Relaxed structures from a DFT study of CNH2 adsorbed on Cu(111)

They can include metastable forms and reference structures, such as a clean host or a free molecule. Learned potentials proposed many of the starting structures, and made any amorphous part.

A slab (CCu64H2N), relaxed in rev-vdW-DF2 with the first 32 atoms held:
68
Lattice="10.2041 0 0 -5.102 8.837 0 0 0 22.5" pbc="T T F"
Cu 1.276 0.736 6
Cu 3.826 0.736 6
Cu 6.378 0.736 6
Cu 8.929 0.736 6
Cu 0 2.946 6
Cu 2.551 2.946 6
Cu 5.102 2.946 6
Cu 7.653 2.946 6
Cu -1.276 5.155 6
Cu 1.275 5.155 6
Cu 3.826 5.155 6
Cu 6.378 5.155 6
Cu -2.551 7.364 6
Cu 0 7.364 6
Cu 2.551 7.364 6
Cu 5.102 7.364 6
Cu 0 0 8.083
Cu 2.551 0 8.083
Cu 5.102 0 8.083
Cu 7.653 0 8.083
Cu -1.276 2.209 8.083
Cu 1.275 2.209 8.083
Cu 3.826 2.209 8.083
Cu 6.378 2.209 8.083
Cu -2.551 4.418 8.083
Cu 0 4.418 8.083
Cu 2.551 4.418 8.083
Cu 5.102 4.418 8.083
Cu -3.827 6.628 8.083
Cu -1.276 6.628 8.083
Cu 1.276 6.628 8.083
Cu 3.826 6.628 8.083
Cu 3.794 3.699 10.148
Cu 6.352 3.699 10.15
Cu -2.579 5.905 10.15
Cu 2.524 5.909 10.147
Cu -3.858 8.12 10.148
Cu 1.253 8.113 10.137
Cu 3.797 8.115 10.147
Cu -0.037 1.496 10.153
Cu 2.518 1.492 10.155
Cu 5.075 1.488 10.152
Cu 7.615 1.502 10.167
Cu -1.315 3.705 10.153
Cu 1.237 3.703 10.153
Cu -0.045 5.909 10.168
Cu 5.093 5.897 10.173
Cu -1.302 8.116 10.152
Cu 6.327 0.729 12.207
Cu 8.894 0.74 12.21
Cu 1.23 0.762 12.218
Cu 3.78 0.763 12.219
Cu 5.034 2.948 12.2
Cu -0.037 2.967 12.214
Cu 2.506 2.972 12.218
Cu 1.255 5.183 12.21
Cu 3.796 5.176 12.214
Cu -2.587 7.421 12.2
Cu -0.019 7.412 12.207
Cu 2.521 7.382 12.217
Cu 5.068 7.38 12.214
Cu 7.566 2.885 12.283
Cu 6.358 5.166 12.291
Cu -1.267 5.261 12.283
C -2.387 4.324 13.517
N -2.475 4.374 14.843
H 7.257 3.645 15.379
H -2.079 5.147 15.379

A slab (CCu64H2N), relaxed in rev-vdW-DF2 with the first 32 atoms held:
68
Lattice="10.2041 0 0 -5.102 8.837 0 0 0 22.5" pbc="T T F"
Cu 1.276 0.736 6
Cu 3.826 0.736 6
Cu 6.378 0.736 6
Cu 8.929 0.736 6
Cu 0 2.946 6
Cu 2.551 2.946 6
Cu 5.102 2.946 6
Cu 7.653 2.946 6
Cu -1.276 5.155 6
Cu 1.275 5.155 6
Cu 3.826 5.155 6
Cu 6.378 5.155 6
Cu -2.551 7.364 6
Cu 0 7.364 6
Cu 2.551 7.364 6
Cu 5.102 7.364 6
Cu 0 0 8.083
Cu 2.551 0 8.083
Cu 5.102 0 8.083
Cu 7.653 0 8.083
Cu -1.276 2.209 8.083
Cu 1.275 2.209 8.083
Cu 3.826 2.209 8.083
Cu 6.378 2.209 8.083
Cu -2.551 4.418 8.083
Cu 0 4.418 8.083
Cu 2.551 4.418 8.083
Cu 5.102 4.418 8.083
Cu -3.827 6.628 8.083
Cu -1.276 6.628 8.083
Cu 1.276 6.628 8.083
Cu 3.826 6.628 8.083
Cu -1.312 3.7 10.148
Cu 3.791 3.703 10.13
Cu -2.58 5.906 10.144
Cu -3.851 8.115 10.143
Cu -1.303 8.119 10.144
Cu 1.242 8.123 10.148
Cu -0.032 1.489 10.153
Cu 2.514 1.492 10.156
Cu 5.061 1.509 10.167
Cu 7.619 1.493 10.154
Cu 1.259 3.69 10.167
Cu 6.326 3.699 10.167
Cu -0.02 5.903 10.153
Cu 2.536 5.902 10.167
Cu 5.066 5.914 10.156
Cu 3.797 8.12 10.153
Cu 1.214 0.735 12.206
Cu 3.785 0.719 12.204
Cu 6.332 0.768 12.216
Cu 8.877 0.766 12.224
Cu -0.058 2.962 12.212
Cu 7.603 2.969 12.216
Cu -1.306 5.173 12.212
Cu 1.236 5.178 12.223
Cu 6.372 5.2 12.204
Cu -2.583 7.383 12.212
Cu -0.031 7.382 12.212
Cu 2.508 7.406 12.212
Cu 5.073 7.418 12.206
Cu 2.47 2.876 12.282
Cu 5.036 2.983 12.295
Cu 3.846 5.261 12.282
C 3.548 3.843 13.524
N 3.625 3.799 14.85
H 3.225 3.028 15.386
H 4.091 4.531 15.386
